Relaxed structures from a DFT study of an adlayer of dmap on Cu(111)

They can include metastable forms and reference structures, such as a clean host or a free molecule. Learned potentials proposed many of the starting structures, and made any amorphous part.

A slab (C40Cu100H96N8O8), relaxed in rev-vdW-DF2 with the first 50 atoms held:
252
Lattice="12.7551 0 0 -6.3776 11.0463 0 0 0 27.5" pbc="T T F"
Cu 1.275 0.736 6
Cu 3.826 0.736 6
Cu 6.378 0.736 6
Cu 8.929 0.736 6
Cu 11.48 0.736 6
Cu 0 2.946 6
Cu 2.551 2.946 6
Cu 5.102 2.946 6
Cu 7.653 2.946 6
Cu 10.204 2.946 6
Cu -1.276 5.155 6
Cu 1.275 5.155 6
Cu 3.826 5.155 6
Cu 6.378 5.155 6
Cu 8.929 5.155 6
Cu -2.551 7.364 6
Cu 0 7.364 6
Cu 2.551 7.364 6
Cu 5.102 7.364 6
Cu 7.653 7.364 6
Cu -3.827 9.573 6
Cu -1.276 9.573 6
Cu 1.275 9.573 6
Cu 3.826 9.573 6
Cu 6.378 9.573 6
Cu 0 0 8.083
Cu 2.551 0 8.083
Cu 5.102 0 8.083
Cu 7.653 0 8.083
Cu 10.204 0 8.083
Cu -1.276 2.209 8.083
Cu 1.276 2.209 8.083
Cu 3.826 2.209 8.083
Cu 6.378 2.209 8.083
Cu 8.929 2.209 8.083
Cu -2.551 4.418 8.083
Cu 0 4.418 8.083
Cu 2.551 4.418 8.083
Cu 5.102 4.418 8.083
Cu 7.653 4.418 8.083
Cu -3.827 6.628 8.083
Cu -1.276 6.628 8.083
Cu 1.275 6.628 8.083
Cu 3.826 6.628 8.083
Cu 6.378 6.628 8.083
Cu -5.102 8.837 8.083
Cu -2.551 8.837 8.083
Cu 0 8.837 8.083
Cu 2.551 8.837 8.083
Cu 5.102 8.837 8.083
Cu 2.519 1.435 10.148
Cu 5.125 1.428 10.138
Cu 1.232 3.662 10.111
Cu 3.804 3.696 10.104
Cu 6.385 3.688 10.094
Cu 8.95 3.672 10.113
Cu -0.012 5.91 10.103
Cu 2.549 5.932 10.139
Cu 7.665 5.894 10.141
Cu 7.639 1.419 10.151
Cu 0.006 1.462 10.19
Cu 10.192 1.489 10.156
Cu -1.308 3.663 10.154
Cu -2.543 5.941 10.153
Cu 5.12 5.91 10.185
Cu -3.824 8.12 10.168
Cu -1.293 8.131 10.177
Cu 1.306 8.133 10.19
Cu 3.84 8.103 10.208
Cu 6.373 8.103 10.206
Cu -5.155 10.339 10.219
Cu -2.554 10.301 10.152
Cu 2.545 10.316 10.182
Cu 5.078 10.304 10.191
Cu -0.003 10.314 10.276
Cu 5.081 2.903 12.043
Cu 7.663 2.882 12.034
Cu 3.827 0.753 12.141
Cu 2.493 2.94 12.089
Cu 9.038 5.017 12.094
Cu -1.253 5.115 12.128
Cu 1.234 5.109 12.087
Cu 3.787 5.07 12.145
Cu 0.017 7.337 12.115
Cu 8.999 0.84 12.213
Cu 11.442 0.792 12.192
Cu -0.114 2.947 12.246
Cu 6.439 5.096 12.165
Cu 7.651 7.386 12.182
Cu -3.878 9.659 12.168
Cu 2.52 7.333 12.301
Cu 5.131 7.337 12.322
Cu -2.467 7.431 12.348
Cu -1.283 9.63 12.301
Cu 3.791 9.613 12.255
Cu 6.316 9.606 12.288
Cu 1.239 9.661 12.317
Cu 1.228 0.833 12.521
Cu 6.383 0.78 12.63
O 8.891 6.417 13.512
O 3.66 6.335 13.695
O 2.47 9.065 13.75
Cu 10.802 2.419 13.913
H 8.743 3.919 13.947
H 3.222 2.6 14.006
H 7.452 2.644 14.034
H 0.436 7.45 14.003
O -1.954 8.868 13.964
H 5.278 3.191 14.107
O 5.922 8.919 14.051
H 2.098 4.448 14.166
N 6.761 4.656 14.178
H 0.064 4.776 14.198
H -4.408 8.64 14.153
H 3.626 0.878 14.323
H -1.091 6.531 14.335
H -4.369 10.408 14.341
O 0.995 1.244 14.434
C 7.782 3.636 14.404
H 4.703 4.853 14.386
H 4.394 10.836 14.354
O 7.029 0.695 14.485
C 5.477 4.138 14.637
H 6.428 6.672 14.567
C -0.378 7.256 14.749
C 3.288 1.823 14.791
C -4.635 9.467 14.84
H 9.163 0.401 14.915
C 8.51 6.318 14.887
C 7.07 5.865 14.954
C 3.034 6.193 15.003
H 2.247 6.95 15.037
C -1.077 8.541 15.05
H 0.009 3.285 15.15
H -0.318 9.33 15.124
C 3.03 9.329 15.065
C 3.589 10.721 15.102
C 0.017 4.39 15.231
C 2.353 4.839 15.175
H 3.844 8.603 15.169
C 6.643 9.464 15.172
H 8.488 7.337 15.294
H 6.316 10.508 15.308
C 1.934 1.639 15.413
H -1.586 10.904 15.444
H 4.053 2.134 15.508
H 5.916 2.141 15.458
H 7.987 3.494 15.469
H 9.67 4.518 15.535
H 3.061 4.124 15.619
H -0.936 4.716 15.646
H 0.149 6.791 15.594
C 6.435 1.203 15.668
O 10.182 2.612 15.709
H 5.48 3.951 15.724
H 4.956 6.775 15.73
H -3.976 9.364 15.697
H 1.612 2.609 15.816
C 9.486 5.569 15.77
H -2.313 6.088 15.752
N 1.139 4.937 15.966
H 6.811 5.69 16.014
H 1.408 8.251 16.036
C 4.025 6.406 16.144
H 4.043 10.948 16.07
C 5.437 0.238 16.238
H -0.424 1.357 16.153
C 2.022 9.134 16.225
H 1.339 9.992 16.226
H 6.542 7.617 16.316
H -2.706 7.807 16.311
C -1.874 8.516 16.386
H 5.141 8.7 16.44
C 6.233 8.669 16.433
H 8.269 2.125 16.477
H -2.329 9.501 16.49
H 2.914 0.062 16.602
C 2.052 0.74 16.709
H 4.237 5.478 16.696
H -0.416 10.447 16.709
H 1.155 0.122 16.8
C 7.407 1.545 16.831
H 9.116 5.626 16.808
C 10.886 2.711 16.932
H 3.68 7.159 16.853
H 4.834 0.729 17.004
H -1.296 3.654 16.974
C -0.877 1.586 17.125
H 7.823 0.607 17.206
H 7.043 4.101 17.162
H -0.834 6.209 17.233
H 3.675 2.831 17.348
C 1.248 4.513 17.36
H 11.424 0.663 17.513
H 1.331 3.421 17.489
N 2.667 8.929 17.543
N -1.081 8.269 17.604
H -4.034 9.322 17.599
H 1.72 7.052 17.722
H -0.085 1.892 17.816
H 2.13 4.988 17.814
N 6.628 9.084 17.792
H 3.262 10.938 17.836
N 6.678 2.184 17.936
H 9.232 3.666 17.912
H 0.364 4.83 17.927
H 8.19 7.635 17.91
N 2.132 1.513 17.954
C -1.142 6.884 18.036
C 6.679 3.623 18.077
C -4.766 8.712 18.13
C 3.343 2.26 18.225
C 9.95 2.874 18.154
H 9.376 1.951 18.348
H 5.66 4.012 18.28
H -2.169 6.599 18.353
C 2.047 7.885 18.351
H 4.715 8.507 18.444
H -1.617 10.138 18.449
C 2.822 10.102 18.386
H 4.182 1.62 18.556
H 5.977 7.28 18.75
C 5.76 8.377 18.736
C -1.464 9.096 18.747
H 1.858 10.428 18.825
H 0.859 0.165 18.946
H 7.325 3.974 18.908
H -0.475 6.725 18.896
H 1.167 8.259 18.907
H 3.142 2.984 19.034
H 6.437 0.451 19.103
C 1.752 0.771 19.145
H 2.775 7.505 19.092
C 6.674 1.516 19.219
H -2.389 8.736 19.243
H -4.604 8.866 19.207
H 3.49 9.871 19.232
N 10.689 3.279 19.363
H 2.561 0.095 19.504
H 9.67 5.115 19.537
H -0.663 9.066 19.505
H 11.605 1.395 19.64
H 7.641 1.599 19.766
H 5.922 8.764 19.755
H 5.9 1.962 19.866
H 1.536 1.482 19.961
C 11.055 2.151 20.209
C 9.967 4.26 20.159
H 9.049 3.841 20.634
H 10.159 1.661 20.66
H -1.056 2.498 21.032
H -2.138 4.633 20.966

A slab (C40Cu100H96N8O8), relaxed in rev-vdW-DF2 with the first 50 atoms held:
252
Lattice="12.7551 0 0 -6.3776 11.0463 0 0 0 27.5" pbc="T T F"
Cu 1.275 0.736 6
Cu 3.826 0.736 6
Cu 6.378 0.736 6
Cu 8.929 0.736 6
Cu 11.48 0.736 6
Cu 0 2.946 6
Cu 2.551 2.946 6
Cu 5.102 2.946 6
Cu 7.653 2.946 6
Cu 10.204 2.946 6
Cu -1.276 5.155 6
Cu 1.275 5.155 6
Cu 3.826 5.155 6
Cu 6.378 5.155 6
Cu 8.929 5.155 6
Cu -2.551 7.364 6
Cu 0 7.364 6
Cu 2.551 7.364 6
Cu 5.102 7.364 6
Cu 7.653 7.364 6
Cu -3.827 9.573 6
Cu -1.276 9.573 6
Cu 1.275 9.573 6
Cu 3.826 9.573 6
Cu 6.378 9.573 6
Cu 0 0 8.083
Cu 2.551 0 8.083
Cu 5.102 0 8.083
Cu 7.653 0 8.083
Cu 10.204 0 8.083
Cu -1.276 2.209 8.083
Cu 1.276 2.209 8.083
Cu 3.826 2.209 8.083
Cu 6.378 2.209 8.083
Cu 8.929 2.209 8.083
Cu -2.551 4.418 8.083
Cu 0 4.418 8.083
Cu 2.551 4.418 8.083
Cu 5.102 4.418 8.083
Cu 7.653 4.418 8.083
Cu -3.827 6.628 8.083
Cu -1.276 6.628 8.083
Cu 1.275 6.628 8.083
Cu 3.826 6.628 8.083
Cu 6.378 6.628 8.083
Cu -5.102 8.837 8.083
Cu -2.551 8.837 8.083
Cu 0 8.837 8.083
Cu 2.551 8.837 8.083
Cu 5.102 8.837 8.083
Cu 7.629 1.433 10.12
Cu 0.03 1.465 10.147
Cu 5.119 1.457 10.104
Cu 1.285 3.672 10.145
Cu 6.384 3.68 10.112
Cu -0.012 5.901 10.096
Cu 7.623 5.882 10.141
Cu -2.542 10.302 10.137
Cu 2.527 10.307 10.137
Cu 5.09 10.314 10.12
Cu 2.562 1.473 10.172
Cu 10.191 1.5 10.174
Cu -1.311 3.662 10.152
Cu 3.791 3.709 10.19
Cu 8.946 3.668 10.19
Cu -2.577 5.938 10.153
Cu 2.545 5.941 10.181
Cu 5.091 5.905 10.207
Cu -3.836 8.103 10.153
Cu -1.308 8.121 10.182
Cu 1.292 8.12 10.213
Cu 3.813 8.085 10.195
Cu 6.35 8.102 10.15
Cu -5.12 10.333 10.19
Cu -0.012 10.317 10.266
Cu 3.921 0.716 12.109
Cu 11.502 0.757 12.137
Cu 7.623 2.789 12.093
Cu -0.03 2.947 12.132
Cu 5.098 2.868 12.077
Cu 8.947 5.098 12.135
Cu -1.303 5.151 12.097
Cu 1.217 5.152 12.111
Cu -0.038 7.322 12.126
Cu 7.564 7.414 12.127
Cu -3.837 9.614 12.143
Cu 3.821 9.62 12.127
Cu 8.916 0.743 12.159
Cu 6.333 5.06 12.186
Cu 6.358 9.626 12.209
Cu 1.302 0.773 12.34
Cu 2.549 2.923 12.31
Cu 3.735 5.154 12.254
Cu 5.065 7.373 12.294
Cu -1.238 9.595 12.307
Cu 1.24 9.682 12.311
Cu -2.53 7.395 12.371
Cu 2.483 7.406 12.466
Cu 10.261 2.868 12.594
Cu 6.665 0.699 13.5
O 8.574 6.523 13.54
H 4.482 1.036 13.876
O 3.49 6.273 13.925
O 1.746 8.738 13.937
O 5.771 8.691 13.858
O -2.258 8.883 13.885
O 1.94 1.962 14.032
H 7.454 2.702 14.026
H 8.559 4.143 13.961
H 3.792 10.507 13.981
H 0.208 5.43 14.063
H 0.081 3.653 14.172
N 6.516 4.589 14.2
H 5.28 2.899 14.284
H 2.315 4.102 14.35
H -3.063 10.777 14.338
C 7.663 3.722 14.408
H -0.027 7.497 14.354
H -5.196 10.816 14.394
H 11.663 0.95 14.497
O 10.259 3.122 14.521
H 4.447 4.489 14.471
H -4.548 9.153 14.474
H 5.925 6.543 14.558
C 3.82 0.63 14.691
C 5.331 3.911 14.723
H -1.564 6.62 14.671
H 8.74 0.198 14.824
C 0.007 4.58 14.778
C 6.683 5.845 14.935
C 8.074 6.453 14.875
C 3.145 10.474 14.886
C -5.204 9.881 14.974
C 2.868 1.71 15.101
H -1.025 4.66 15.114
H 1.886 6.71 15.132
C -0.873 7.378 15.054
H 3.39 8.39 15.104
C 2.56 9.108 15.056
C 6.138 9.376 15.077
H 5.492 10.249 15.123
C 2.77 6.056 15.161
H 7.939 7.484 15.237
C -1.586 8.689 15.157
H 3.458 2.618 15.255
C 2.29 4.615 15.324
H 9.571 4.935 15.271
H -0.834 9.491 15.264
O 6.978 1.002 15.431
C 11.745 1.5 15.45
H -0.119 2.133 15.378
H 4.532 0.341 15.464
H 7.882 3.538 15.464
C 10.522 2.356 15.678
H 3.793 10.711 15.733
H 5.415 3.808 15.818
N 0.953 4.497 15.835
C 9.064 5.755 15.788
H 9.63 1.745 15.922
H 2.957 4.104 16.021
H 6.476 5.647 16.005
H -0.453 7.038 16.003
H -4.781 10.075 15.96
H -2.936 6.448 16.142
H 5.766 7.518 16.105
H 11.891 0.783 16.274
H 1.204 1.063 16.316
H 5.365 1.952 16.319
H 4.569 5.851 16.342
H 1.156 8.1 16.345
H -3.452 8.201 16.266
C 1.709 9.043 16.348
H 0.974 9.856 16.276
C 3.595 6.343 16.418
C 5.852 8.565 16.368
C -2.545 8.808 16.386
H -2.901 9.841 16.398
C 2.232 1.379 16.488
C 6.29 1.415 16.594
H -2.202 4.267 16.726
H 8.552 5.347 16.673
H 3.722 7.396 16.652
H 4.858 8.866 16.756
H 2.768 0.503 16.915
H -1.041 10.537 16.906
C 10.82 3.235 16.958
H 7.325 3.32 17.005
H -0.845 3.214 17.119
C 0.726 5.16 17.093
H 0.876 6.253 17.059
H 4.204 3.015 17.325
H 3.1 5.886 17.284
H 9.381 0.067 17.371
H -0.29 4.979 17.448
C 5.867 0.252 17.471
N 2.183 2.443 17.491
C 7.11 2.371 17.513
H -1.477 6.53 17.471
N 6.837 8.657 17.459
N 2.483 9.073 17.602
H -6.122 10.742 17.59
H 8.095 1.924 17.712
N -1.909 8.593 17.706
H 1.423 4.746 17.837
H 6.991 6.585 17.791
H 0.349 10.796 17.923
H 0.303 1.819 18.135
C 3.45 2.792 18.086
H 5.776 4.602 18.114
N 10.116 2.901 18.205
C -1.881 7.229 18.203
C 6.638 9.863 18.244
C 2.825 10.369 18.153
H 5.224 0.613 18.28
C 6.733 7.501 18.337
H 11.127 1.064 18.417
H 1.795 7.225 18.369
H -2.765 10.396 18.433
H 9.3 4.823 18.495
H -2.893 6.875 18.496
C 1.267 2.104 18.555
H 3.859 1.987 18.733
H 3.328 3.691 18.713
C 1.923 8.267 18.677
N 6.409 2.707 18.765
H 5.711 7.377 18.768
C -2.54 9.379 18.765
H 5.673 9.841 18.799
H 3.733 10.267 18.765
H 2.041 10.779 18.821
C 10.746 1.885 19.032
C 6.219 4.123 19
C 9.895 4.075 19.03
H 0.94 8.649 19.033
H -5.307 9.986 18.976
H -1.24 7.185 19.101
H -3.486 8.914 19.112
H 1.636 1.263 19.191
H 1.118 2.973 19.217
H 7.44 7.606 19.174
H 7.156 4.668 19.252
H -1.906 4.553 19.359
H 2.621 8.28 19.532
H -1.17 2.291 19.635
H -1.861 9.44 19.632
H 10.007 1.47 19.737
H 6.911 0.943 19.798
H 5.519 4.272 19.839
H 9.347 3.79 19.941
C 6.853 2.025 19.964
H 7.847 2.367 20.33
H 6.126 2.201 20.775

A slab (Cu100), relaxed in rev-vdW-DF2 with the first 50 atoms held:
100
Lattice="12.7551 0 0 -6.3776 11.0463 0 0 0 27.5" pbc="T T F"
Cu 1.275 0.736 6
Cu 3.826 0.736 6
Cu 6.378 0.736 6
Cu 8.929 0.736 6
Cu 11.48 0.736 6
Cu 0 2.946 6
Cu 2.551 2.946 6
Cu 5.102 2.946 6
Cu 7.653 2.946 6
Cu 10.204 2.946 6
Cu -1.276 5.155 6
Cu 1.275 5.155 6
Cu 3.826 5.155 6
Cu 6.378 5.155 6
Cu 8.929 5.155 6
Cu -2.551 7.364 6
Cu 0 7.364 6
Cu 2.551 7.364 6
Cu 5.102 7.364 6
Cu 7.653 7.364 6
Cu -3.827 9.573 6
Cu -1.276 9.573 6
Cu 1.275 9.573 6
Cu 3.826 9.573 6
Cu 6.378 9.573 6
Cu 0 0 8.083
Cu 2.551 0 8.083
Cu 5.102 0 8.083
Cu 7.653 0 8.083
Cu 10.204 0 8.083
Cu -1.276 2.209 8.083
Cu 1.276 2.209 8.083
Cu 3.826 2.209 8.083
Cu 6.378 2.209 8.083
Cu 8.929 2.209 8.083
Cu -2.551 4.418 8.083
Cu 0 4.418 8.083
Cu 2.551 4.418 8.083
Cu 5.102 4.418 8.083
Cu 7.653 4.418 8.083
Cu -3.827 6.628 8.083
Cu -1.276 6.628 8.083
Cu 1.275 6.628 8.083
Cu 3.826 6.628 8.083
Cu 6.378 6.628 8.083
Cu -5.102 8.837 8.083
Cu -2.551 8.837 8.083
Cu 0 8.837 8.083
Cu 2.551 8.837 8.083
Cu 5.102 8.837 8.083
Cu -0.001 1.473 10.153
Cu 2.55 1.473 10.152
Cu 5.101 1.473 10.152
Cu 7.652 1.473 10.153
Cu 10.203 1.473 10.152
Cu -1.277 3.683 10.152
Cu 1.274 3.683 10.152
Cu 3.826 3.683 10.153
Cu 6.377 3.683 10.152
Cu 8.928 3.682 10.152
Cu -2.552 5.892 10.152
Cu -0.001 5.892 10.152
Cu 2.55 5.892 10.152
Cu 5.101 5.892 10.152
Cu 7.653 5.892 10.152
Cu -3.827 8.101 10.153
Cu -1.276 8.101 10.152
Cu 1.274 8.101 10.152
Cu 3.826 8.101 10.152
Cu 6.377 8.101 10.153
Cu -5.102 10.31 10.153
Cu -2.552 10.31 10.152
Cu -0.001 10.31 10.153
Cu 2.55 10.31 10.152
Cu 5.101 10.31 10.152
Cu 1.273 0.738 12.215
Cu 3.824 0.739 12.213
Cu 6.374 0.738 12.215
Cu 8.926 0.738 12.215
Cu 11.477 0.738 12.215
Cu -0.003 2.947 12.214
Cu 2.548 2.947 12.215
Cu 5.099 2.947 12.215
Cu 7.65 2.947 12.215
Cu 10.201 2.947 12.214
Cu -1.278 5.156 12.214
Cu 1.273 5.157 12.214
Cu 3.824 5.157 12.214
Cu 6.375 5.157 12.215
Cu 8.926 5.156 12.214
Cu -2.554 7.364 12.214
Cu -0.003 7.366 12.215
Cu 2.548 7.366 12.214
Cu 5.099 7.366 12.214
Cu 7.651 7.366 12.215
Cu -3.829 9.575 12.215
Cu -1.279 9.575 12.215
Cu 1.272 9.575 12.214
Cu 3.824 9.575 12.215
Cu 6.376 9.575 12.215
